Relaxed point defects in Ti5TaN6 (C2/m)

Each is one defect in a periodic cell, named by the atoms that it adds and removes. Nearby atoms may have rearranged, and its site needn't be the most stable one. Unless it was free, the lattice is the bulk crystal's, which may come from another functional.

Al in place of one N atom (AlN47Ta8Ti40), relaxed in r2SCAN:
96
Lattice="3.4917 0 -9.8411 -10.4436 0 -0.0136 5.2218 9.0484 0.0068" pbc="T T T"
Ti 0.87 1.54 -9.843
Ti -1.728 2.987 -9.845
Ti 3.493 6.062 -9.839
Ti 6.092 7.509 -9.836
N -3.406 0 -8.671
N 1.743 0 -8.66
N -6.076 1.532 -8.66
N 1.719 3.054 -8.661
N -3.503 5.995 -8.668
N -0.854 7.517 -8.653
N -0.865 1.521 -8.622
N -3.471 3 -8.629
N -0.848 4.525 -8.636
N 4.374 4.523 -8.63
N 1.75 6.049 -8.623
N 4.357 7.527 -8.615
Ta -5.129 0 -7.46
Ti 2.58 1.614 -7.511
Ti -2.642 7.434 -7.517
Ta -0.005 0 -7.379
Ti -2.594 1.494 -7.389
Ti -5.199 3.028 -7.399
Ti 0.023 3.027 -7.386
Ta -2.605 4.521 -7.39
Ta 2.617 4.527 -7.383
Ti 0.023 6.021 -7.393
Ti 5.244 6.022 -7.379
Ti 2.628 7.555 -7.382
N -4.305 1.539 -6.158
N -1.724 3.008 -6.159
N -1.717 6.012 -6.151
N 3.498 6.04 -6.152
N 0.917 7.509 -6.152
Al -7.059 0 -6.062
N -1.747 0 -6.135
N 0.856 1.528 -6.147
N 3.505 3.037 -6.144
N -4.352 4.528 -6.142
N 0.87 4.52 -6.135
N 6.077 7.52 -6.14
Ti -3.46 0 -4.929
Ti -0.889 1.539 -4.924
Ti -5.977 1.665 -4.863
Ti -3.461 3.012 -4.927
Ti 1.735 2.984 -4.916
Ti -6.075 4.54 -4.927
Ti -0.853 4.509 -4.92
Ti 1.761 6.036 -4.92
Ti -3.487 6.065 -4.923
Ti -0.755 7.383 -4.856
Ti 4.333 7.51 -4.917
Ti 1.51 0 -4.767
N -5.183 0 -3.69
N -7.845 1.526 -3.686
N -2.627 1.527 -3.693
N -0.005 2.996 -3.694
N -5.192 3.057 -3.666
N -2.585 4.535 -3.707
N 2.637 4.514 -3.701
N 0.03 5.991 -3.66
N -5.226 6.053 -3.7
N -2.623 7.522 -3.679
N 2.595 7.521 -3.686
N -0.079 0 -3.641
Ta -6.966 0 -2.468
Ti -4.353 1.511 -2.46
Ti -6.954 3.014 -2.472
Ti -1.733 3.017 -2.467
Ta -4.339 4.54 -2.46
Ta 0.883 4.508 -2.453
Ti -1.732 6.034 -2.465
Ti 3.489 6.032 -2.46
Ti 0.869 7.537 -2.453
Ta -1.763 0 -2.447
Ti 0.863 1.518 -2.442
Ti -4.359 7.531 -2.448
N -8.714 0 -1.231
N -3.502 0 -1.216
N -6.082 1.523 -1.24
N -0.875 1.526 -1.22
N -3.472 3.012 -1.233
N 1.755 2.996 -1.219
N -6.101 4.521 -1.227
N -0.879 4.528 -1.22
N 1.75 6.037 -1.226
N -3.467 6.052 -1.226
N -0.86 7.526 -1.233
N 4.347 7.523 -1.213
Ti -5.208 0 -0.036
Ti 0.004 0 -0.022
Ti -7.826 1.536 -0.018
Ti 0 2.997 -0.007
Ti -7.831 4.516 -0.021
Ti -2.609 4.532 -0.015
Ti -5.222 6.051 -0.014
Ti -2.604 7.513 -0.011
